Relaxed crystal structures

Na3Th(PO4)(P2O7) (P-1), relaxed in r2SCAN:
{"group": "P-1", "cell": {"a": 6.494, "b": 8.692, "c": 8.88, "alpha": 109.46, "beta": 93.33, "gamma": 103.68}, "sites": [["Na", "2i", 0.0968, 0.3207, 0.4365], ["Na", "2i", 0.1359, 0.5049, 0.8653], ["Na", "2i", 0.1934, 0.909, 0.9572], ["Th", "2i", 0.4257, 0.1655, 0.7113], ["P", "2i", 0.0942, 0.8837, 0.295], ["P", "2i", 0.3539, 0.3623, 0.1295], ["P", "2i", 0.4026, 0.7213, 0.638], ["O", "2i", 0.0026, -0.0042, 0.7586], ["O", "2i", 0.0931, 0.2384, 0.6665], ["O", "2i", 0.1222, 0.3583, 0.1069], ["O", "2i", 0.2014, 0.5987, 0.6472], ["O", "2i", 0.2083, 0.7802, 0.1653], ["O", "2i", 0.2719, 0.9728, 0.4442], ["O", "2i", 0.3891, 0.3197, 0.2923], ["O", "2i", 0.4125, 0.2206, 0.9967], ["O", "2i", 0.4136, 0.9032, 0.7456], ["O", "2i", 0.4408, 0.7022, 0.4668], ["O", "2i", 0.4881, 0.4663, 0.8388]]}

Na3PO4 (P-421c), relaxed in r2SCAN:
{"group": "P-42_1c", "cell": {"a": 11.05, "c": 6.642}, "sites": [["Na", "2a", 0, 0, 0], ["Na", "2b", 0, 0, 0.5], ["Na", "4d", 0, 0.5, 0.4714], ["Na", "8e", 0.2516, 0.2436, -0.032], ["Na", "8e", 0.2418, -0.0043, 0.7424], ["P", "8e", 0.235, -0.0028, 0.2493], ["O", "8e", 0.3186, 0.0477, 0.4154], ["O", "8e", 0.155, 0.8924, 0.3315], ["O", "8e", 0.3096, 0.9475, 0.0716], ["O", "8e", 0.1512, 0.1018, 0.1784]]}

Na3PO4 (P-421c), no spin, relaxed in r2SCAN:
{"group": "P-42_1c", "cell": {"a": 10.798, "c": 6.702}, "sites": [["Na", "2a", 0, 0, 0], ["Na", "2b", 0, 0, 0.5], ["Na", "4d", 0, 0.5, 0.0526], ["Na", "8e", 0.2399, 0.216, -0.042], ["Na", "8e", 0.2569, -0.0352, 0.6888], ["P", "8e", 0.2642, 0.0147, 0.2286], ["O", "8e", 0.376, 0.1037, 0.2019], ["O", "8e", 0.3088, 0.894, 0.3306], ["O", "8e", 0.167, 0.0811, 0.361], ["O", "8e", 0.2086, 0.986, 0.0225]]}

Na3Al(PO4)2 (C2/c), relaxed in r2SCAN:
{"group": "C2/c", "cell": {"a": 8.861, "b": 4.929, "c": 13.738, "beta": 91.27}, "sites": [["Al", "4a", 0, 0, 0], ["Na", "4e", 0, 0.0486, 0.25], ["Na", "8f", 0.1681, 0.5442, 0.1321], ["P", "8f", 0.1697, 0.5221, 0.3899], ["O", "8f", 0.1665, 0.3978, 0.2892], ["O", "8f", 0.1062, 0.3176, 0.4627], ["O", "8f", 0.3351, 0.5956, 0.4187], ["O", "8f", 0.0773, 0.791, 0.3916]]}

Na11Li(PO4)4 (P-421c), relaxed in r2SCAN:
{"group": "P-42_1c", "cell": {"a": 10.685, "c": 6.688}, "sites": [["Li", "2a", 0, 0, 0], ["Na", "2b", 0, 0, 0.5], ["Na", "4d", 0, 0.5, 0.0596], ["Na", "8e", 0.2381, 0.2161, -0.0414], ["Na", "8e", 0.252, -0.0313, 0.6892], ["P", "8e", 0.2608, 0.0134, 0.2274], ["O", "8e", 0.3741, 0.1015, 0.1906], ["O", "8e", 0.309, 0.8896, 0.3201], ["O", "8e", 0.1707, 0.0802, 0.3735], ["O", "8e", 0.1932, 0.9882, 0.0277]]}

KNa2PO4 (I-42m), relaxed in r2SCAN:
{"group": "I-42m", "cell": {"a": 5.584, "c": 7.099}, "sites": [["P", "2a", 0, 0, 0], ["K", "2b", 0, 0, 0.5], ["Na", "4d", 0, 0.5, 0.25], ["O", "8i", 0.1616, 0.1616, 0.1241]]}

Na3PO4 (I-42m), no spin, relaxed in r2SCAN:
{"group": "I-42m", "cell": {"a": 5.662, "c": 6.323}, "sites": [["P", "2a", 0, 0, 0], ["Na", "2b", 0, 0, 0.5], ["Na", "4d", 0, 0.5, 0.25], ["O", "8i", 0.1586, 0.1586, 0.1405]]}

Na3PO4 (P-43n), no spin, relaxed in r2SCAN:
{"group": "P-43n", "cell": {"a": 5.891}, "sites": [["P", "2a", 0, 0, 0], ["Na", "6d", 0.25, 0, 0.5], ["O", "8e", 0.1519, 0.1519, 0.1519]]}

Na5Ge(PO4)3 (R32), relaxed in r2SCAN:
{"group": "R32", "cell": {"a": 8.921, "c": 21.37}, "sites": [["Ge", "6c", 0, 0, 0.0983], ["Na", "6c", 0, 0, 0.3984], ["Na", "6c", 0, 0, 0.248], ["Na", "9d", 0.6102, 0, 0], ["Na", "9e", 0.3155, 0, 0.5], ["P", "9d", 0.2741, 0, 0], ["P", "9e", 0.6625, 0, 0.5], ["O", "18f", 0.2008, 0.0605, 0.9453], ["O", "18f", 0.1392, 0.1829, 0.8464], ["O", "18f", 0.7859, 0.0552, 0.5552], ["O", "18f", 0.7792, 0.8234, 0.6841]]}

Na5Si(PO4)3 (R32), relaxed in r2SCAN:
{"group": "R32", "cell": {"a": 8.797, "c": 21.104}, "sites": [["Si", "6c", 0, 0, 0.0992], ["Na", "6c", 0, 0, 0.3983], ["Na", "6c", 0, 0, 0.248], ["Na", "9d", 0.6043, 0, 0], ["Na", "9e", 0.3123, 0, 0.5], ["P", "9d", 0.2657, 0, 0], ["P", "9e", 0.6573, 0, 0.5], ["O", "18f", 0.1898, 0.0572, 0.9441], ["O", "18f", 0.133, 0.1808, 0.8484], ["O", "18f", 0.7845, 0.0587, 0.5553], ["O", "18f", 0.7744, 0.8255, 0.6834]]}

Na5Si(PO4)3 (R32), relaxed in PBEsol:
{"group": "R32", "cell": {"a": 8.824, "c": 21.217}, "sites": [["Si", "6c", 0, 0, 0.099], ["Na", "6c", 0, 0, 0.3989], ["Na", "6c", 0, 0, 0.2479], ["Na", "9d", 0.6052, 0, 0], ["Na", "9e", 0.312, 0, 0.5], ["P", "9d", 0.2657, 0, 0], ["P", "9e", 0.657, 0, 0.5], ["O", "18f", 0.1904, 0.0584, 0.9441], ["O", "18f", 0.132, 0.1809, 0.8486], ["O", "18f", 0.7847, 0.0597, 0.5552], ["O", "18f", 0.7748, 0.8259, 0.6833]]}

Na3Al(PO4)2 (R3), relaxed in PBEsol:
{"group": "R3", "cell": {"a": 8.762, "c": 21.126}, "sites": [["Al", "3a", 0, 0, 0.102], ["Al", "3a", 0, 0, 0.898], ["Al", "3a", 0, 0, 0.3988], ["Na", "3a", 0, 0, 0.6027], ["Na", "3a", 0, 0, 0.2484], ["Na", "3a", 0, 0, 0.7495], ["Na", "9b", 0.6248, 0.008, -0.0011], ["Na", "9b", 0.3393, 0.0026, 0.5053], ["P", "9b", 0.2725, 0.9805, 0.0034], ["P", "9b", 0.6926, 0.0017, 0.5003], ["O", "9b", 0.1744, -0.0303, 0.9405], ["O", "9b", 0.0506, 0.1993, 0.0587], ["O", "9b", 0.185, 0.1544, 0.8383], ["O", "9b", 0.1896, 0.1605, 0.1558], ["O", "9b", 0.8032, 0.0579, 0.5602], ["O", "9b", 0.78, 0.8194, 0.6772], ["O", "9b", 0.0216, 0.8201, 0.4449], ["O", "9b", 0.8445, 0.8194, 0.337]]}

Na5Si(PO4)3 (R-3), relaxed in PBEsol:
{"group": "R-3", "cell": {"a": 8.725, "c": 22.173}, "sites": [["Si", "6c", 0, 0, 0.1544], ["Na", "6c", 0, 0, 0.3462], ["Na", "3a", 0, 0, 0], ["Na", "3b", 0, 0, 0.5], ["Na", "18f", 0.6281, -0.0134, 0.2648], ["P", "18f", 0.3115, 0.0254, 0.244], ["O", "18f", 0.1868, 1.0376, 0.1966], ["O", "18f", 0.513, 0.1613, 0.2287], ["O", "18f", 0.2778, 0.0862, 0.3046], ["O", "18f", 0.2937, 0.8429, 0.2433]]}

Na5Si(PO4)3 (R3c), relaxed in PBEsol:
{"group": "R3c", "cell": {"a": 8.787, "c": 20.444}, "sites": [["Si", "6a", 0, 0, 0.145], ["Na", "6a", 0, 0, 0.3694], ["Na", "6a", 0, 0, -0.0038], ["Na", "18b", 0.6321, 1.0146, 0.2433], ["P", "18b", 0.2569, 0.9646, 0.2556], ["O", "18b", 0.1519, 0.954, 0.1894], ["O", "18b", 0.3044, 0.811, 0.2491], ["O", "18b", 0.1341, 0.9131, 0.3119], ["O", "18b", 0.4308, 0.1354, 0.2651]]}
